Relaxed structures from a DFT study of Ti(cyclo[CCHCHCHCHCH]) adsorbed on Si/Ti-terminated Ti5Si3(0001)

They can include metastable forms and reference structures, such as a clean host or a free molecule. Learned potentials proposed many of the starting structures, and made any amorphous part.

A slab (C6H5Si36Ti55, net moment 3.6 μB), relaxed in rev-vdW-DF2 with the first 48 atoms held:
102
Lattice="12.894 0 0 -6.447 11.1665 0 0 0 25" pbc="T T F"
Si 6.447 0.807 6
Si 2.525 1.458 6
Si 10.369 1.458 6
Ti 0 1.858 6
Ti 4.838 2.793 6
Ti 8.056 2.793 6
Si 0 4.529 6
Si 3.922 5.18 6
Si 8.972 5.18 6
Ti 6.447 5.58 6
Ti -1.609 6.515 6
Ti 1.609 6.515 6
Si 6.447 8.251 6
Si -2.525 8.902 6
Si 2.525 8.902 6
Ti 0 9.303 6
Ti -4.838 10.237 6
Ti 4.838 10.237 6
Ti 4.298 0 7.276
Ti 8.596 0 7.276
Ti -2.149 3.722 7.276
Ti 2.149 3.722 7.276
Ti -4.298 7.444 7.276
Ti 4.298 7.444 7.276
Ti 1.609 0.929 8.552
Ti 11.285 0.929 8.552
Ti 6.447 1.864 8.552
Si 3.922 2.264 8.552
Si 8.972 2.264 8.552
Si 0 2.915 8.552
Ti 4.838 4.651 8.552
Ti 8.056 4.651 8.552
Ti 0 5.586 8.552
Si -2.525 5.987 8.552
Si 2.525 5.987 8.552
Si 6.447 6.637 8.552
Ti -1.609 8.373 8.552
Ti 1.609 8.373 8.552
Ti 6.447 9.308 8.552
Si -3.922 9.709 8.552
Si 3.922 9.709 8.552
Si 0 10.36 8.552
Ti 4.298 0 9.829
Ti 8.596 0 9.829
Ti -2.149 3.722 9.829
Ti 2.149 3.722 9.829
Ti -4.298 7.444 9.829
Ti 4.298 7.444 9.829
Ti 6.455 5.554 11.036
Si -2.541 8.886 11.048
Si 6.463 0.784 11.123
Si 2.532 1.472 11.089
Si 10.306 1.49 11.135
Ti -0.024 1.835 11.08
Ti 4.858 2.806 11.074
Ti 8.014 2.839 11.051
Si -0.007 4.503 11.075
Si 9.006 5.21 11.098
Ti -1.577 6.526 11.082
Ti 1.581 6.528 11.076
Si 6.445 8.201 11.136
Si 2.547 8.913 11.086
Ti 0 9.27 11.097
Ti -4.845 10.222 11.114
Ti 4.868 10.261 11.102
Si 3.898 5.197 11.159
Ti -2.15 11.109 12.383
Ti 2.08 3.744 12.516
Ti -2.139 3.758 12.539
Ti -4.259 7.477 12.548
Ti 4.251 7.465 12.546
Ti 2.131 11.111 12.541
Ti 1.478 0.869 13.409
Ti 11.279 0.924 13.487
Si 3.779 2.177 13.484
Si 8.992 2.224 13.535
Ti 8.021 4.652 13.456
Ti 0.006 5.586 13.457
Si 6.431 6.669 13.529
Ti 1.6 8.348 13.467
Ti -1.635 8.399 13.468
Ti 6.436 9.323 13.496
Ti 6.407 1.907 13.606
Ti 4.996 4.503 13.586
Si -0.017 2.888 13.713
Si -2.504 6.014 13.688
Si 2.518 5.977 13.663
Si 3.943 9.724 13.72
Si -0.01 10.348 13.72
Si -3.933 9.726 13.832
Ti 4.335 0.166 14.914
C 4.618 2.303 15.277
C 6.733 3.894 15.346
H 7.611 4.561 15.549
C 5.869 1.665 15.736
C 6.999 2.501 15.765
C 4.357 3.667 15.764
C 5.469 4.489 15.844
H 3.356 3.978 16.07
H 7.938 2.227 16.248
H 5.883 0.707 16.319
H 5.457 5.484 16.293

A slab (C6H5Si36Ti55, net moment 1.2 μB), relaxed in rev-vdW-DF2 with the first 48 atoms held:
102
Lattice="12.894 0 0 -6.447 11.1665 0 0 0 25" pbc="T T F"
Si 6.447 0.807 6
Si 2.525 1.458 6
Si 10.369 1.458 6
Ti 0 1.858 6
Ti 4.838 2.793 6
Ti 8.056 2.793 6
Si 0 4.529 6
Si 3.922 5.18 6
Si 8.972 5.18 6
Ti 6.447 5.58 6
Ti -1.609 6.515 6
Ti 1.609 6.515 6
Si 6.447 8.251 6
Si -2.525 8.902 6
Si 2.525 8.902 6
Ti 0 9.303 6
Ti -4.838 10.237 6
Ti 4.838 10.237 6
Ti 4.298 0 7.276
Ti 8.596 0 7.276
Ti -2.149 3.722 7.276
Ti 2.149 3.722 7.276
Ti -4.298 7.444 7.276
Ti 4.298 7.444 7.276
Ti 1.609 0.929 8.552
Ti 11.285 0.929 8.552
Ti 6.447 1.864 8.552
Si 3.922 2.264 8.552
Si 8.972 2.264 8.552
Si 0 2.915 8.552
Ti 4.838 4.651 8.552
Ti 8.056 4.651 8.552
Ti 0 5.586 8.552
Si -2.525 5.987 8.552
Si 2.525 5.987 8.552
Si 6.447 6.637 8.552
Ti -1.609 8.373 8.552
Ti 1.609 8.373 8.552
Ti 6.447 9.308 8.552
Si -3.922 9.709 8.552
Si 3.922 9.709 8.552
Si 0 10.36 8.552
Ti 4.298 0 9.829
Ti 8.596 0 9.829
Ti -2.149 3.722 9.829
Ti 2.149 3.722 9.829
Ti -4.298 7.444 9.829
Ti 4.298 7.444 9.829
Ti 0.001 9.23 11.012
Si 6.434 0.772 11.12
Si 2.535 1.479 11.066
Si 10.366 1.481 11.056
Ti 0 1.822 11.07
Ti 4.852 2.816 11.091
Ti 8.047 2.793 11.131
Si -0.012 4.481 11.101
Si 3.881 5.209 11.113
Si 8.991 5.193 11.107
Ti 6.438 5.547 11.091
Ti -1.588 6.518 11.09
Ti 1.575 6.51 11.053
Si 6.447 8.217 11.101
Si 2.555 8.892 11.082
Ti 4.861 10.248 11.118
Ti -4.867 10.252 11.084
Si -2.557 8.91 11.154
Ti 8.667 0.013 12.38
Ti 4.207 0.054 12.501
Ti 2.142 3.701 12.537
Ti 4.307 7.484 12.547
Ti 10.699 3.702 12.564
Ti 8.58 7.437 12.561
Si -0.015 10.465 13.321
Ti 1.606 0.925 13.456
Ti 11.241 0.926 13.471
Ti 6.419 1.882 13.496
Ti 4.814 4.668 13.489
Ti 8.059 4.656 13.497
Ti -0.003 5.56 13.465
Ti 1.536 8.421 13.482
Ti 6.438 9.312 13.479
Si -0.022 2.877 13.649
Si 2.499 6.012 13.591
Ti -1.505 8.426 13.615
Si 3.935 2.301 13.722
Si -2.481 6.037 13.678
Si 6.438 6.6 13.695
Si -3.939 9.712 13.68
Si 8.92 2.239 13.824
Si 3.917 9.723 13.771
Ti 1.884 10.967 15.018
C 0.133 9.429 15.191
H 1.662 7.798 15.464
H -1.21 11.142 15.616
C 1.396 8.864 15.694
C -0.258 10.675 15.877
C 2.161 9.464 16.741
C 6.964 0.097 16.904
H 3.095 8.991 17.045
C 1.738 10.673 17.325
H 6.613 1.02 17.366
H 2.35 11.161 18.083

A slab (C6H5Si36Ti55, net moment 3.3 μB), relaxed in rev-vdW-DF2 with the first 48 atoms held:
102
Lattice="12.894 0 0 -6.447 11.1665 0 0 0 25" pbc="T T F"
Si 6.447 0.807 6
Si 2.525 1.458 6
Si 10.369 1.458 6
Ti 0 1.858 6
Ti 4.838 2.793 6
Ti 8.056 2.793 6
Si 0 4.529 6
Si 3.922 5.18 6
Si 8.972 5.18 6
Ti 6.447 5.58 6
Ti -1.609 6.515 6
Ti 1.609 6.515 6
Si 6.447 8.251 6
Si -2.525 8.902 6
Si 2.525 8.902 6
Ti 0 9.303 6
Ti -4.838 10.237 6
Ti 4.838 10.237 6
Ti 4.298 0 7.276
Ti 8.596 0 7.276
Ti -2.149 3.722 7.276
Ti 2.149 3.722 7.276
Ti -4.298 7.444 7.276
Ti 4.298 7.444 7.276
Ti 1.609 0.929 8.552
Ti 11.285 0.929 8.552
Ti 6.447 1.864 8.552
Si 3.922 2.264 8.552
Si 8.972 2.264 8.552
Si 0 2.915 8.552
Ti 4.838 4.651 8.552
Ti 8.056 4.651 8.552
Ti 0 5.586 8.552
Si -2.525 5.987 8.552
Si 2.525 5.987 8.552
Si 6.447 6.637 8.552
Ti -1.609 8.373 8.552
Ti 1.609 8.373 8.552
Ti 6.447 9.308 8.552
Si -3.922 9.709 8.552
Si 3.922 9.709 8.552
Si 0 10.36 8.552
Ti 4.298 0 9.829
Ti 8.596 0 9.829
Ti -2.149 3.722 9.829
Ti 2.149 3.722 9.829
Ti -4.298 7.444 9.829
Ti 4.298 7.444 9.829
Ti 8.033 2.802 11.032
Ti 6.448 5.551 11.008
Si 2.513 8.91 11.039
Si 2.562 1.478 11.116
Ti -0.005 1.833 11.091
Ti 4.882 2.802 11.078
Si -0.01 4.514 11.062
Si 3.888 5.185 11.094
Si 9.003 5.191 11.142
Ti -1.585 6.546 11.082
Ti 1.574 6.525 11.084
Si 6.455 8.203 11.125
Si -2.553 8.932 11.09
Ti -0.014 9.273 11.079
Ti 4.853 10.236 11.131
Ti -4.872 10.254 11.087
Si 6.465 0.762 11.164
Si 10.328 1.472 11.155
Ti 4.231 7.476 12.394
Ti 2.067 3.726 12.499
Ti -2.081 3.756 12.543
Ti -4.232 7.468 12.519
Ti 4.29 0.003 12.568
Ti 2.21 11.037 12.568
Ti 1.602 0.921 13.47
Ti 11.337 0.86 13.507
Si 9.066 2.193 13.476
Ti 4.868 4.657 13.508
Ti -0.013 5.595 13.455
Si 6.463 6.684 13.453
Ti -1.626 8.376 13.475
Ti 1.612 8.351 13.464
Ti 6.462 9.284 13.502
Ti 6.502 1.951 13.568
Si 3.861 2.317 13.6
Ti 7.903 4.53 13.56
Si -0.006 2.855 13.745
Si -2.512 5.995 13.688
Si 2.497 5.973 13.651
Si -3.946 9.726 13.707
Si 0.01 10.334 13.658
Si 3.974 9.633 13.903
C 6.492 3.601 14.899
Ti 4.515 7.013 14.973
C 5.053 3.488 15.303
C 7.338 4.475 15.744
C 4.482 4.833 15.767
H 4.76 2.658 15.964
H 8.375 4.178 15.972
H 3.456 4.728 16.144
C 6.76 5.459 16.558
C 5.365 5.679 16.594
H 7.403 6.02 17.242
H 4.949 6.16 17.492

A slab (C6H5Si36Ti55, net moment 3.8 μB), relaxed in rev-vdW-DF2 with the first 48 atoms held:
102
Lattice="12.894 0 0 -6.447 11.1665 0 0 0 25" pbc="T T F"
Si 6.447 0.807 6
Si 2.525 1.458 6
Si 10.369 1.458 6
Ti 0 1.858 6
Ti 4.838 2.793 6
Ti 8.056 2.793 6
Si 0 4.529 6
Si 3.922 5.18 6
Si 8.972 5.18 6
Ti 6.447 5.58 6
Ti -1.609 6.515 6
Ti 1.609 6.515 6
Si 6.447 8.251 6
Si -2.525 8.902 6
Si 2.525 8.902 6
Ti 0 9.303 6
Ti -4.838 10.237 6
Ti 4.838 10.237 6
Ti 4.298 0 7.276
Ti 8.596 0 7.276
Ti -2.149 3.722 7.276
Ti 2.149 3.722 7.276
Ti -4.298 7.444 7.276
Ti 4.298 7.444 7.276
Ti 1.609 0.929 8.552
Ti 11.285 0.929 8.552
Ti 6.447 1.864 8.552
Si 3.922 2.264 8.552
Si 8.972 2.264 8.552
Si 0 2.915 8.552
Ti 4.838 4.651 8.552
Ti 8.056 4.651 8.552
Ti 0 5.586 8.552
Si -2.525 5.987 8.552
Si 2.525 5.987 8.552
Si 6.447 6.637 8.552
Ti -1.609 8.373 8.552
Ti 1.609 8.373 8.552
Ti 6.447 9.308 8.552
Si -3.922 9.709 8.552
Si 3.922 9.709 8.552
Si 0 10.36 8.552
Ti 4.298 0 9.829
Ti 8.596 0 9.829
Ti -2.149 3.722 9.829
Ti 2.149 3.722 9.829
Ti -4.298 7.444 9.829
Ti 4.298 7.444 9.829
Si 3.928 5.202 11.048
Ti 4.865 10.244 11.035
Si 6.449 0.781 11.086
Si 2.553 1.455 11.124
Ti -0.001 1.834 11.075
Ti 4.865 2.809 11.097
Ti 8.031 2.812 11.076
Si -0.009 4.515 11.089
Si 8.991 5.199 11.076
Ti 6.454 5.548 11.082
Ti -1.601 6.548 11.08
Ti 1.619 6.529 11.114
Si 6.438 8.206 11.098
Si -2.585 8.941 11.135
Si 2.567 8.928 11.136
Ti -0.005 9.265 11.102
Ti -4.898 10.251 11.051
Si 10.342 1.47 11.158
Ti 2.198 3.752 12.383
Ti 4.337 0.043 12.541
Ti 8.555 0.031 12.546
Ti 10.692 3.77 12.516
Ti 4.29 7.394 12.548
Ti 8.57 7.418 12.54
Ti -0.013 5.729 13.409
Ti 6.463 1.884 13.467
Si 0.004 3.083 13.485
Ti 8.059 4.647 13.458
Ti 4.803 4.66 13.468
Ti -1.607 8.38 13.487
Ti 1.59 8.375 13.495
Ti 6.428 9.34 13.455
Si -3.877 9.711 13.536
Si 3.887 9.706 13.529
Ti 1.551 0.941 13.608
Ti 11.49 0.867 13.586
Si 3.927 2.28 13.72
Si 8.974 2.276 13.664
Si -2.511 6.014 13.711
Si 6.434 6.606 13.689
Si -0.002 10.334 13.72
Si 2.505 5.987 13.831
Ti 2.025 3.608 14.913
C 0.321 2.299 15.283
C 6.442 10.836 15.345
H 6.303 9.744 15.549
C 1.496 1.529 15.74
C 1.335 0.134 15.766
C 11.742 0.469 15.843
C -0.992 1.843 15.765
H 11.133 2.556 16.071
H -4.407 10.621 16.247
H 2.337 1.993 16.319
H 4.428 11.15 16.293

A slab (C6H5Si36Ti55, net moment 2.9 μB), relaxed in rev-vdW-DF2 with the first 48 atoms held:
102
Lattice="12.894 0 0 -6.447 11.1665 0 0 0 25" pbc="T T F"
Si 6.447 0.807 6
Si 2.525 1.458 6
Si 10.369 1.458 6
Ti 0 1.858 6
Ti 4.838 2.793 6
Ti 8.056 2.793 6
Si 0 4.529 6
Si 3.922 5.18 6
Si 8.972 5.18 6
Ti 6.447 5.58 6
Ti -1.609 6.515 6
Ti 1.609 6.515 6
Si 6.447 8.251 6
Si -2.525 8.902 6
Si 2.525 8.902 6
Ti 0 9.303 6
Ti -4.838 10.237 6
Ti 4.838 10.237 6
Ti 4.298 0 7.276
Ti 8.596 0 7.276
Ti -2.149 3.722 7.276
Ti 2.149 3.722 7.276
Ti -4.298 7.444 7.276
Ti 4.298 7.444 7.276
Ti 1.609 0.929 8.552
Ti 11.285 0.929 8.552
Ti 6.447 1.864 8.552
Si 3.922 2.264 8.552
Si 8.972 2.264 8.552
Si 0 2.915 8.552
Ti 4.838 4.651 8.552
Ti 8.056 4.651 8.552
Ti 0 5.586 8.552
Si -2.525 5.987 8.552
Si 2.525 5.987 8.552
Si 6.447 6.637 8.552
Ti -1.609 8.373 8.552
Ti 1.609 8.373 8.552
Ti 6.447 9.308 8.552
Si -3.922 9.709 8.552
Si 3.922 9.709 8.552
Si 0 10.36 8.552
Ti 4.298 0 9.829
Ti 8.596 0 9.829
Ti -2.149 3.722 9.829
Ti 2.149 3.722 9.829
Ti -4.298 7.444 9.829
Ti 4.298 7.444 9.829
Ti 1.539 6.553 11.027
Ti -0.023 9.275 11.034
Si 6.449 0.755 11.124
Si 2.547 1.448 11.055
Si 10.351 1.477 11.078
Ti 0.003 1.816 11.069
Ti 4.863 2.794 11.095
Ti 8.026 2.803 11.092
Si -0.007 4.484 11.15
Si 3.886 5.19 11.107
Si 8.994 5.194 11.12
Ti 6.443 5.569 11.137
Ti -1.596 6.525 11.07
Si 6.458 8.236 11.058
Si 2.537 8.937 11.102
Ti -4.87 10.25 11.068
Ti 4.865 10.255 11.106
Si -2.573 8.913 11.153
Ti 4.344 7.48 12.422
Ti 4.263 0.028 12.54
Ti 8.656 0.041 12.525
Ti 2.172 3.589 12.482
Ti 10.729 3.684 12.549
Ti 8.522 7.415 12.577
Si 2.565 5.905 13.337
Ti 1.602 0.907 13.454
Ti 11.297 0.941 13.467
Ti 6.454 1.879 13.487
Ti 4.825 4.635 13.497
Ti 8.032 4.661 13.508
Ti -1.478 8.322 13.499
Ti 6.442 9.297 13.466
Si 0.019 10.404 13.519
Si 0.006 2.903 13.645
Ti 0.068 5.654 13.587
Si -2.51 5.981 13.619
Ti 1.636 8.312 13.558
Si -3.916 9.685 13.641
Si 8.933 2.298 13.732
Si 3.947 9.744 13.708
Si 3.965 2.27 13.752
Si 6.373 6.619 13.873
C 1.554 6.232 15.021
Ti 3.794 7.477 15.024
C 0.693 7.444 15.31
C 1.714 8.448 15.845
H -0.203 7.305 15.941
H 1.428 9.504 15.934
H 2.813 4.693 16.006
C 2.526 5.749 16.011
C 2.611 7.99 16.89
C 2.945 6.627 17.029
H 3.013 8.727 17.588
H 3.6 6.289 17.833
